Relaxed structures: F-43m CdTe(100) on I-42d ZnGeP2(110)

6 cells of CdTe(100) on 3 of ZnGeP2(110), with [010] along [1-11]; the film is strained by +0.9% and −4.5% in the plane and +2.7% along its normal. The learned potential PET-MAD placed the film on the substrate, for up to three pairs of terminations. DFT then relaxed up to 6 Å on each side of the interface, with the rest of the substrate held and the rest of the film rigid, and the same atoms of each slab alone.

The interface (42 Cd, 36 Ge, 72 P, 42 Te and 36 Zn atoms), relaxed in r2SCAN+rVV10:
228
Lattice="6.5786 0 0 0.2997 18.7103 0 0 0 60.48" pbc="T T F"
P 3.183 2.4 7.031
P 1.09 8.637 7.031
P 5.576 14.873 7.031
P 5.471 5.587 7.268
P 3.377 11.824 7.268
P 1.285 18.061 7.268
Zn 5.2 3.268 7.735
Zn 3.107 9.505 7.735
Zn 1.014 15.742 7.735
Ge 3.02 0.316 7.755
Ge 0.927 6.553 7.755
Ge 5.413 12.79 7.755
Zn 2.287 3.079 9.167
Zn 0.194 9.316 9.167
Zn 4.68 15.552 9.167
Ge 6.547 0.007 9.258
P 0.045 2.339 9.318
P 2.269 5.442 9.26
Ge 4.454 6.244 9.258
P 4.531 8.576 9.318
P 6.754 11.678 9.26
Ge 2.361 12.481 9.258
P 2.438 14.812 9.318
P 4.661 17.915 9.26
P 3.331 2.358 11.201
Ge 5.534 3.129 11.215
P 5.54 5.459 11.192
Zn 1.181 6.234 11.221
P 1.238 8.594 11.201
Ge 3.442 9.366 11.215
P 3.447 11.696 11.192
Zn 5.667 12.471 11.221
P 5.724 14.831 11.201
Ge 1.349 15.603 11.215
P 1.354 17.933 11.192
Zn 3.574 18.707 11.221
Zn 0 0 13.127
P 0.047 2.352 13.111
Ge 2.243 3.118 13.127
P 2.271 5.444 13.144
Zn 4.486 6.237 13.127
P 4.532 8.589 13.111
Ge 0.15 9.355 13.127
P 6.756 11.681 13.144
Zn 2.393 12.473 13.127
P 2.439 14.825 13.111
Ge 4.635 15.592 13.127
P 4.663 17.918 13.144
Ge 3.289 0 15.048
P 3.317 2.326 15.032
Zn 5.532 3.118 15.048
Ge 1.196 6.237 15.048
P 1.224 8.562 15.032
Zn 3.439 9.355 15.048
Ge 5.682 12.473 15.048
P 5.71 14.799 15.032
Zn 1.346 15.592 15.048
P 5.579 5.47 15.064
P 3.486 11.707 15.064
P 1.393 17.944 15.064
Ge 0 0 16.969
P 6.607 2.326 16.985
Zn 2.243 3.118 16.969
P 2.29 5.47 16.952
Ge 4.486 6.237 16.969
P 4.514 8.562 16.985
Zn 0.15 9.355 16.969
P 0.197 11.707 16.952
Ge 2.393 12.473 16.969
P 2.421 14.799 16.985
Zn 4.635 15.592 16.969
P 4.682 17.944 16.952
Zn 3.289 0 18.889
P 3.336 2.352 18.905
Ge 5.532 3.118 18.889
P 5.56 5.444 18.873
Zn 1.196 6.237 18.889
P 1.243 8.589 18.905
Ge 3.439 9.355 18.889
P 3.467 11.681 18.873
Zn 5.682 12.473 18.889
P 5.729 14.825 18.905
Ge 1.346 15.592 18.889
P 1.374 17.918 18.873
Zn 0 0 20.81
P 0.047 2.352 20.794
Ge 2.243 3.118 20.81
P 2.271 5.444 20.826
Zn 4.486 6.237 20.81
P 4.532 8.589 20.794
Ge 0.15 9.355 20.81
P 6.756 11.681 20.826
Zn 2.393 12.473 20.81
P 2.439 14.825 20.794
Ge 4.635 15.592 20.81
P 4.663 17.918 20.826
Ge 3.289 0 22.73
P 3.317 2.326 22.714
Zn 5.532 3.118 22.73
P 5.579 5.47 22.746
Ge 1.196 6.237 22.73
P 1.224 8.562 22.714
Zn 3.439 9.355 22.73
P 3.486 11.707 22.746
Ge 5.682 12.473 22.73
P 5.71 14.799 22.714
Zn 1.346 15.592 22.73
P 1.393 17.944 22.746
P 0.04 2.313 24.621
Zn 2.236 3.142 24.622
Ge 4.479 6.246 24.644
Zn 6.685 9.368 24.604
Zn 4.618 15.605 24.608
Ge 6.874 18.702 24.636
P 2.279 5.478 24.674
P 4.475 8.574 24.699
P 6.763 11.728 24.691
Ge 2.4 12.479 24.652
P 2.409 14.809 24.683
P 4.668 17.947 24.659
P 3.297 2.355 26.537
Ge 5.472 3.115 26.458
P 5.572 5.426 26.534
P 1.185 8.459 26.464
P 5.701 14.895 26.545
Ge 3.325 9.309 26.609
P 3.485 11.655 26.565
Ge 1.341 15.588 26.62
P 1.401 17.93 26.556
Zn 3.341 0.028 26.658
Zn 5.686 12.545 26.689
Zn 1.247 6.106 26.767
Zn 6.183 0.048 28.111
Zn 2.099 12.637 28.128
Ge 6.605 9.377 28.21
P 0.095 2.344 28.311
Zn 4.253 6.159 28.29
Ge 4.517 15.813 28.34
P 4.439 8.545 28.527
Ge 2.383 2.975 28.599
P 2.38 14.93 28.619
P 6.673 11.639 28.718
P 2.194 5.295 28.815
P 4.445 18.08 28.803
Te 5.545 3.636 30.086
Te 6.002 14.694 30.174
Te 0.788 8.263 30.379
Cd 3.548 1.54 30.575
Cd 1.151 5.09 31.212
Cd 0.541 10.997 31.195
Cd 4.549 8.384 31.259
Cd 6.815 16.884 31.605
Cd 4.196 14.192 32.158
Te 5.477 0.383 32.816
Te 2.503 3.207 32.898
Te 5.752 6.356 33.048
Te 2.667 9.692 32.968
Te 2.477 16.006 33.17
Te 5.981 12.42 33.33
Cd 0.792 1.755 34.606
Cd 0.932 7.961 34.605
Cd 4.093 4.755 34.669
Cd 4.477 17.476 34.719
Cd 1.041 14.211 34.768
Cd 4.148 10.943 34.862
Te 2.421 0.153 36.401
Te 5.761 3.271 36.401
Te 2.521 6.389 36.401
Te 5.86 9.508 36.401
Te 2.621 12.626 36.401
Te 5.96 15.745 36.401
Cd 4.09 1.712 38.053
Cd 0.851 4.83 38.053
Cd 4.19 7.949 38.053
Cd 0.951 11.067 38.053
Cd 4.29 14.186 38.053
Cd 1.051 17.304 38.053
Te 5.711 0.153 39.753
Te 2.471 3.271 39.753
Te 5.81 6.389 39.753
Te 2.571 9.508 39.753
Te 5.91 12.626 39.753
Te 2.671 15.745 39.753
Cd 0.801 1.712 41.406
Cd 4.14 4.83 41.406
Cd 0.901 7.949 41.406
Cd 4.24 11.067 41.406
Cd 1.001 14.186 41.406
Cd 4.34 17.304 41.406
Te 2.421 0.153 43.106
Te 5.761 3.271 43.106
Te 2.521 6.389 43.106
Te 5.86 9.508 43.106
Te 2.621 12.626 43.106
Te 5.96 15.745 43.106
Cd 4.09 1.712 44.758
Cd 0.851 4.83 44.758
Cd 4.19 7.949 44.758
Cd 0.951 11.067 44.758
Cd 4.29 14.186 44.758
Cd 1.051 17.304 44.758
Te 5.711 0.153 46.458
Te 2.471 3.271 46.458
Te 5.81 6.389 46.458
Te 2.571 9.508 46.458
Te 5.91 12.626 46.458
Te 2.671 15.745 46.458
Cd 0.818 1.726 48.107
Cd 4.119 4.822 48.109
Cd 0.918 7.962 48.107
Cd 4.219 11.059 48.109
Cd 1.018 14.199 48.107
Cd 4.319 17.296 48.109
Te 2.421 0.163 49.836
Te 5.767 3.279 49.798
Te 2.521 6.399 49.836
Te 5.867 9.516 49.798
Te 2.621 12.636 49.836
Te 5.967 15.753 49.798
Cd 4.488 1.325 51.379
Cd 0.468 5.248 51.376
Cd 4.588 7.562 51.379
Cd 0.568 11.485 51.376
Cd 4.688 13.799 51.379
Cd 0.668 17.722 51.376
Te 5.671 0.114 53.461
Te 5.771 6.351 53.461
Te 5.871 12.587 53.461

The strained slab of F-43m CdTe(100) alone (42 Cd and 42 Te atoms), relaxed in r2SCAN+rVV10:
84
Lattice="6.5786 0 0 0.2997 18.7103 0 0 0 38.4" pbc="T T F"
Te 5.761 3.255 7.162
Te 5.862 9.491 7.162
Te 5.961 15.73 7.163
Cd 4.5 2.129 9.232
Cd 0.413 4.416 9.231
Cd 4.599 8.366 9.232
Cd 0.513 10.653 9.232
Cd 4.7 14.603 9.232
Cd 0.614 16.89 9.232
Te 2.459 3.273 10.809
Te 2.558 9.51 10.81
Te 2.66 15.746 10.81
Te 5.698 0.153 10.859
Te 5.797 6.389 10.858
Te 5.897 12.626 10.859
Cd 0.816 1.702 12.497
Cd 4.11 4.835 12.498
Cd 0.915 7.938 12.497
Cd 4.21 11.071 12.498
Cd 1.016 14.175 12.497
Cd 4.31 17.308 12.498
Te 2.411 0.148 14.186
Te 5.75 3.267 14.186
Te 2.511 6.385 14.186
Te 5.85 9.504 14.186
Te 2.611 12.622 14.186
Te 5.95 15.74 14.186
Cd 4.08 1.708 15.839
Cd 0.841 4.826 15.839
Cd 4.18 7.945 15.839
Cd 0.941 11.063 15.839
Cd 4.28 14.181 15.839
Cd 1.04 17.3 15.839
Te 5.7 0.148 17.538
Te 2.461 3.267 17.538
Te 5.8 6.385 17.538
Te 2.561 9.504 17.538
Te 5.9 12.622 17.538
Te 2.661 15.74 17.538
Cd 0.791 1.708 19.191
Cd 4.13 4.826 19.191
Cd 0.891 7.945 19.191
Cd 4.23 11.063 19.191
Cd 0.991 14.181 19.191
Cd 4.33 17.3 19.191
Te 2.411 0.148 20.891
Te 5.75 3.267 20.891
Te 2.511 6.385 20.891
Te 5.85 9.504 20.891
Te 2.611 12.622 20.891
Te 5.95 15.74 20.891
Cd 4.08 1.708 22.544
Cd 0.841 4.826 22.544
Cd 4.18 7.945 22.544
Cd 0.941 11.063 22.544
Cd 4.28 14.181 22.544
Cd 1.04 17.3 22.544
Te 5.7 0.148 24.243
Te 2.461 3.267 24.243
Te 5.8 6.385 24.243
Te 2.561 9.504 24.243
Te 5.9 12.622 24.243
Te 2.661 15.74 24.243
Cd 0.808 1.722 25.892
Cd 4.109 4.818 25.894
Cd 0.908 7.958 25.892
Cd 4.209 11.055 25.894
Cd 1.008 14.195 25.892
Cd 4.309 17.292 25.894
Te 2.411 0.158 27.621
Te 5.757 3.275 27.584
Te 2.511 6.395 27.621
Te 5.857 9.512 27.584
Te 2.611 12.632 27.621
Te 5.956 15.749 27.584
Cd 4.478 1.321 29.164
Cd 0.458 5.244 29.161
Cd 4.577 7.558 29.164
Cd 0.558 11.481 29.161
Cd 4.677 13.795 29.164
Cd 0.657 17.718 29.161
Te 5.661 0.11 31.246
Te 5.761 6.346 31.246
Te 5.861 12.583 31.246

The interface (42 Cd, 36 Ge, 72 P, 42 Te and 36 Zn atoms), relaxed in r2SCAN+rVV10:
228
Lattice="6.5786 0 0 0.2997 18.7103 0 0 0 57.6" pbc="T T F"
P 3.183 2.4 6.53
P 1.09 8.637 6.53
P 5.576 14.873 6.53
P 5.471 5.587 6.767
P 3.377 11.824 6.767
P 1.285 18.061 6.767
Zn 5.2 3.268 7.234
Zn 3.107 9.505 7.234
Zn 1.014 15.742 7.234
Ge 3.02 0.316 7.254
Ge 0.927 6.553 7.254
Ge 5.413 12.79 7.254
Zn 2.287 3.079 8.666
Zn 0.194 9.316 8.666
Zn 4.68 15.552 8.666
Ge 6.547 0.007 8.757
P 0.045 2.339 8.817
P 2.269 5.442 8.759
Ge 4.454 6.244 8.757
P 4.531 8.576 8.817
P 6.754 11.678 8.759
Ge 2.361 12.481 8.757
P 2.438 14.812 8.817
P 4.661 17.915 8.759
P 3.331 2.358 10.7
Ge 5.534 3.129 10.714
P 5.54 5.459 10.691
Zn 1.181 6.234 10.72
P 1.238 8.594 10.7
Ge 3.442 9.366 10.714
P 3.447 11.696 10.691
Zn 5.667 12.471 10.72
P 5.724 14.831 10.7
Ge 1.349 15.603 10.714
P 1.354 17.933 10.691
Zn 3.574 18.707 10.72
Zn 0 0 12.626
P 0.047 2.352 12.61
Ge 2.243 3.118 12.626
P 2.271 5.444 12.642
Zn 4.486 6.237 12.626
P 4.532 8.589 12.61
Ge 0.15 9.355 12.626
P 6.756 11.681 12.642
Zn 2.393 12.473 12.626
P 2.439 14.825 12.61
Ge 4.635 15.592 12.626
P 4.663 17.918 12.642
Ge 3.289 0 14.547
P 3.317 2.326 14.531
Zn 5.532 3.118 14.547
Ge 1.196 6.237 14.547
P 1.224 8.562 14.531
Zn 3.439 9.355 14.547
Ge 5.682 12.473 14.547
P 5.71 14.799 14.531
Zn 1.346 15.592 14.547
P 5.579 5.47 14.563
P 3.486 11.707 14.563
P 1.393 17.944 14.563
Ge 0 0 16.467
P 6.607 2.326 16.483
Zn 2.243 3.118 16.467
P 2.29 5.47 16.451
Ge 4.486 6.237 16.467
P 4.514 8.562 16.483
Zn 0.15 9.355 16.467
P 0.197 11.707 16.451
Ge 2.393 12.473 16.467
P 2.421 14.799 16.483
Zn 4.635 15.592 16.467
P 4.682 17.944 16.451
Zn 3.289 0 18.388
P 3.336 2.352 18.404
Ge 5.532 3.118 18.388
P 5.56 5.444 18.372
Zn 1.196 6.237 18.388
P 1.243 8.589 18.404
Ge 3.439 9.355 18.388
P 3.467 11.681 18.372
Zn 5.682 12.473 18.388
P 5.729 14.825 18.404
Ge 1.346 15.592 18.388
P 1.374 17.918 18.372
Zn 0 0 20.309
P 0.047 2.352 20.292
Ge 2.243 3.118 20.309
P 2.271 5.444 20.325
Zn 4.486 6.237 20.309
P 4.532 8.589 20.292
Ge 0.15 9.355 20.309
P 6.756 11.681 20.325
Zn 2.393 12.473 20.309
P 2.439 14.825 20.292
Ge 4.635 15.592 20.309
P 4.663 17.918 20.325
Ge 3.289 0 22.229
P 3.317 2.326 22.213
Zn 5.532 3.118 22.229
P 5.579 5.47 22.245
Ge 1.196 6.237 22.229
P 1.224 8.562 22.213
Zn 3.439 9.355 22.229
P 3.486 11.707 22.245
Ge 5.682 12.473 22.229
P 5.71 14.799 22.213
Zn 1.346 15.592 22.229
P 1.393 17.944 22.245
Zn 2.253 3.11 24.14
P 2.318 5.465 24.135
Ge 4.508 6.254 24.136
P 4.517 8.576 24.133
Zn 6.722 9.361 24.124
Ge 2.389 12.492 24.138
Zn 4.589 15.592 24.128
P 4.662 17.939 24.146
Ge 6.563 0.012 24.168
P 0.037 2.336 24.168
P 0.191 11.714 24.185
P 2.376 14.822 24.163
P 3.423 2.234 26.037
P 5.633 5.457 26.02
P 1.239 8.599 26.021
P 3.485 11.666 26.021
Ge 1.26 15.637 26.047
Ge 5.58 3.132 26.102
Zn 1.259 6.262 26.087
Ge 3.452 9.315 26.069
P 5.671 14.804 26.094
Zn 3.539 18.583 26.127
Zn 5.657 12.49 26.173
P 1.258 17.965 26.151
Ge 2.129 3.325 27.528
Zn 2.149 12.635 27.621
Zn 4.333 6.444 27.655
Ge 4.437 15.694 27.823
Zn 6.293 0.156 28.039
Ge 6.722 9.261 27.965
P 2.246 14.941 28.012
P 6.613 2.526 28.109
P 2.301 5.482 28.09
P 4.454 8.731 28.055
P 6.759 11.612 28.151
P 4.421 17.921 28.206
Cd 2.662 16.992 29.964
Cd 1.475 8.9 30.082
Cd 1.816 4.392 30.468
Te 3.62 2.356 30.672
Te 0.317 11.731 30.694
Te 4.338 14.782 30.707
Te 0.489 18.367 30.81
Te 6.395 6.032 31.119
Te 3.671 8.208 31.417
Cd 2.128 13.596 32.17
Cd 4.945 10.405 32.443
Cd 1.944 1.09 32.541
Cd 5.062 3.988 32.486
Cd 5.557 16.655 32.493
Cd 1.643 7.101 33.025
Te 0.475 14.923 34.118
Te 0.168 2.506 34.21
Te 3.481 12.023 34.159
Te 3.756 18.055 34.177
Te 3.529 5.51 34.333
Te 6.648 8.985 34.309
Cd 5.066 0.95 35.868
Cd 1.827 4.068 35.868
Cd 5.166 7.187 35.868
Cd 1.927 10.305 35.868
Cd 5.266 13.424 35.868
Cd 2.026 16.542 35.868
Te 3.447 2.509 37.568
Te 0.208 5.627 37.568
Te 3.547 8.746 37.568
Te 0.308 11.864 37.568
Te 3.647 14.982 37.568
Te 0.407 18.101 37.568
Cd 1.777 0.95 39.22
Cd 5.116 4.068 39.22
Cd 1.877 7.187 39.22
Cd 5.216 10.305 39.22
Cd 1.977 13.424 39.22
Cd 5.316 16.542 39.22
Te 0.158 2.509 40.92
Te 3.497 5.627 40.92
Te 0.258 8.746 40.92
Te 3.597 11.864 40.92
Te 0.358 14.982 40.92
Te 3.697 18.101 40.92
Cd 5.066 0.95 42.573
Cd 1.827 4.068 42.573
Cd 5.166 7.187 42.573
Cd 1.927 10.305 42.573
Cd 5.266 13.424 42.573
Cd 2.026 16.542 42.573
Te 3.447 2.509 44.273
Te 0.208 5.627 44.273
Te 3.547 8.746 44.273
Te 0.308 11.864 44.273
Te 3.647 14.982 44.273
Te 0.407 18.101 44.273
Cd 1.777 0.95 45.925
Cd 5.116 4.068 45.925
Cd 1.877 7.187 45.925
Cd 5.216 10.305 45.925
Cd 1.977 13.424 45.925
Cd 5.316 16.542 45.925
Te 0.159 2.488 47.614
Te 3.49 5.647 47.612
Te 0.259 8.725 47.614
Te 3.59 11.883 47.612
Te 0.359 14.961 47.614
Te 3.69 18.12 47.612
Cd 5.061 0.951 49.304
Cd 1.821 4.073 49.263
Cd 5.16 7.187 49.304
Cd 1.921 10.31 49.263
Cd 5.26 13.424 49.304
Cd 2.021 16.547 49.263
Te 3.676 2.77 51.017
Te 6.555 5.38 51.023
Te 3.775 9.007 51.017
Te 6.655 11.616 51.023
Te 3.875 15.243 51.017
Te 6.755 17.853 51.023
Cd 1.779 0.956 51.07
Cd 1.879 7.193 51.07
Cd 1.979 13.429 51.07

The strained slab of F-43m CdTe(100) alone (42 Cd and 42 Te atoms), relaxed in r2SCAN+rVV10:
84
Lattice="6.5786 0 0 0.2997 18.7103 0 0 0 33.6" pbc="T T F"
Cd 1.819 4.065 6.624
Cd 1.919 10.302 6.624
Cd 2.018 16.54 6.622
Te 3.691 2.225 6.704
Te 6.527 5.907 6.706
Te 3.792 8.463 6.705
Te 6.628 12.145 6.705
Te 3.891 14.7 6.703
Te 6.726 18.381 6.705
Cd 1.77 0.948 8.419
Cd 5.109 4.066 8.382
Cd 1.871 7.185 8.42
Cd 5.21 10.303 8.382
Cd 1.971 13.422 8.42
Cd 5.309 16.54 8.381
Te 0.156 2.528 10.11
Te 3.483 5.604 10.111
Te 0.256 8.764 10.11
Te 3.583 11.841 10.11
Te 0.355 15.002 10.11
Te 3.683 18.078 10.11
Cd 5.056 0.951 11.756
Cd 1.816 4.069 11.756
Cd 5.155 7.188 11.756
Cd 1.916 10.306 11.756
Cd 5.255 13.425 11.756
Cd 2.016 16.543 11.756
Te 3.437 2.51 13.456
Te 0.197 5.628 13.456
Te 3.536 8.747 13.456
Te 0.297 11.865 13.456
Te 3.636 14.983 13.456
Te 0.397 18.102 13.456
Cd 1.766 0.951 15.109
Cd 5.106 4.069 15.109
Cd 1.866 7.188 15.109
Cd 5.205 10.306 15.109
Cd 1.966 13.425 15.109
Cd 5.305 16.543 15.109
Te 0.147 2.51 16.808
Te 3.487 5.628 16.808
Te 0.247 8.747 16.808
Te 3.586 11.865 16.808
Te 0.347 14.983 16.808
Te 3.686 18.102 16.808
Cd 5.056 0.951 18.461
Cd 1.816 4.069 18.461
Cd 5.155 7.188 18.461
Cd 1.916 10.306 18.461
Cd 5.255 13.425 18.461
Cd 2.016 16.543 18.461
Te 3.437 2.51 20.161
Te 0.197 5.628 20.161
Te 3.536 8.747 20.161
Te 0.297 11.865 20.161
Te 3.636 14.983 20.161
Te 0.397 18.102 20.161
Cd 1.766 0.951 21.814
Cd 5.106 4.069 21.814
Cd 1.866 7.188 21.814
Cd 5.205 10.306 21.814
Cd 1.966 13.425 21.814
Cd 5.305 16.543 21.814
Te 0.148 2.489 23.502
Te 3.48 5.648 23.5
Te 0.248 8.726 23.502
Te 3.58 11.884 23.5
Te 0.348 14.962 23.502
Te 3.679 18.121 23.5
Cd 5.05 0.952 25.193
Cd 1.811 4.074 25.151
Cd 5.15 7.188 25.193
Cd 1.911 10.311 25.151
Cd 5.25 13.425 25.193
Cd 2.011 16.547 25.151
Te 3.665 2.771 26.906
Te 6.545 5.38 26.911
Te 3.765 9.008 26.906
Te 6.645 11.617 26.911
Te 3.865 15.244 26.906
Te 6.745 17.854 26.911
Cd 1.768 0.957 26.959
Cd 1.868 7.194 26.959
Cd 1.968 13.43 26.959
